Relaxed point defects in Sc8Hf2N9 (R-3m)

Each is one defect in a periodic cell, named by the atoms that it adds and removes. Nearby atoms may have rearranged, and its site needn't be the most stable one. Unless it was free, the lattice is the bulk crystal's, which may come from another functional.

O in place of one N atom (Hf14N62OSc56), relaxed in r2SCAN:
133
Lattice="-7.9703 -2.761 0 6.3762 -5.522 0 1.5941 0.9203 25.9358" pbc="T T T"
N -3.177 -5.533 0
N -0.004 -5.537 0
N 3.203 -5.518 0
N -4.797 -2.765 0
N 1.583 -2.75 0
N -1.59 -2.746 0
O 0 0 0
Sc 0.031 -7.344 1.324
Sc -4.786 -4.593 1.299
Sc -1.599 -4.61 1.299
Sc 1.594 -4.601 1.299
Sc 4.751 -4.584 1.324
Sc 0.001 -1.876 1.324
Sc -3.178 -1.841 1.299
N -1.593 -6.45 2.573
N 1.582 -6.446 2.579
N -6.383 -3.678 2.573
N -3.188 -3.681 2.588
N 0.004 -3.67 2.579
N 3.197 -3.69 2.579
N -1.588 -0.916 2.573
Sc -3.187 -5.518 3.898
Sc 0.001 -5.521 3.901
Sc 3.189 -5.522 3.901
Sc -4.778 -2.762 3.898
Sc -1.596 -2.763 3.898
Sc 1.596 -2.761 3.901
Sc 0.001 0 3.892
N 0 -7.361 5.181
N -4.783 -4.602 5.177
N -1.593 -4.602 5.177
N 1.594 -4.602 5.176
N 4.781 -4.603 5.181
N -3.188 -1.84 5.177
N 0.002 -1.841 5.181
Sc -1.593 -6.443 6.481
Sc 1.594 -6.442 6.483
Sc -3.187 -3.681 6.484
Sc 0.001 -3.679 6.483
Sc 3.191 -3.681 6.483
Sc -1.591 -0.919 6.481
Sc 1.594 -0.919 6.481
N -3.187 -5.521 7.783
N 0.002 -5.521 7.784
N 3.189 -5.521 7.784
N -4.78 -2.76 7.783
N -1.593 -2.761 7.783
N 1.595 -2.761 7.784
N 0.002 0.001 7.784
Sc 0.001 -7.362 9.049
Sc -4.781 -4.601 9.049
Sc -1.593 -4.601 9.05
Sc 1.595 -4.601 9.049
Sc -3.187 -1.84 9.049
Sc 0.002 -1.84 9.05
Sc 4.784 -4.601 9.05
N -1.592 -6.441 10.409
N 1.596 -6.441 10.41
N -3.186 -3.68 10.41
N 0.002 -3.68 10.41
N 3.19 -3.68 10.41
N -1.592 -0.919 10.41
N 1.596 -0.919 10.409
Hf -3.185 -5.52 11.668
Hf 0.003 -5.521 11.668
Hf 3.191 -5.52 11.668
Hf -4.779 -2.76 11.668
Hf -1.591 -2.76 11.668
Hf 1.597 -2.759 11.668
Hf 0.003 0.001 11.668
Hf -0.003 -7.364 14.268
Hf -1.597 -4.603 14.268
Hf 1.591 -4.602 14.268
Hf 4.779 -4.603 14.268
Hf -3.191 -1.842 14.268
Hf -0.003 -1.842 14.268
Hf 3.185 -1.842 14.268
N -1.596 -6.443 15.526
N 1.592 -6.443 15.526
N -3.19 -3.683 15.526
N -0.002 -3.682 15.526
N 3.186 -3.683 15.526
N -1.596 -0.921 15.526
N 1.592 -0.921 15.527
Sc -0.002 -5.523 16.886
Sc 3.187 -5.523 16.887
Sc -4.784 -2.761 16.886
Sc -1.595 -2.762 16.887
Sc 1.593 -2.761 16.886
Sc 4.781 -2.761 16.886
Sc -0.001 -0.001 16.886
N -0.002 -7.363 18.152
N -1.595 -4.602 18.152
N 1.593 -4.602 18.153
N 4.78 -4.602 18.153
N -3.189 -1.842 18.151
N -0.002 -1.841 18.152
N 3.187 -1.842 18.152
Sc -1.594 -6.444 19.455
Sc 1.591 -6.444 19.455
Sc -3.191 -3.681 19.453
Sc -0.001 -3.683 19.453
Sc 3.187 -3.682 19.452
Sc -1.594 -0.92 19.453
Sc 1.593 -0.92 19.455
N -0.002 -5.521 20.755
N 3.188 -5.523 20.758
N -4.781 -2.76 20.755
N -1.594 -2.761 20.76
N 1.593 -2.761 20.759
N 4.783 -2.761 20.759
N 0 -0.002 20.755
Sc -0.001 -7.363 22.044
Sc -1.596 -4.602 22.035
Sc 1.596 -4.6 22.037
Sc 4.778 -4.6 22.037
Sc -3.189 -1.84 22.035
Sc -0.001 -1.842 22.035
Sc 3.187 -1.845 22.038
N 3.188 -3.681 23.348
N 1.588 -6.447 23.362
N -3.197 -3.672 23.357
N -0.004 -3.693 23.357
N 6.383 -3.684 23.362
N -1.582 -0.917 23.357
N 1.593 -0.913 23.362
Sc -0.001 -5.486 24.612
Sc 3.178 -5.521 24.637
Sc -4.751 -2.778 24.612
Sc -1.594 -2.761 24.637
Sc 1.599 -2.753 24.637
Sc 4.786 -2.77 24.637
Sc -0.031 -0.019 24.612
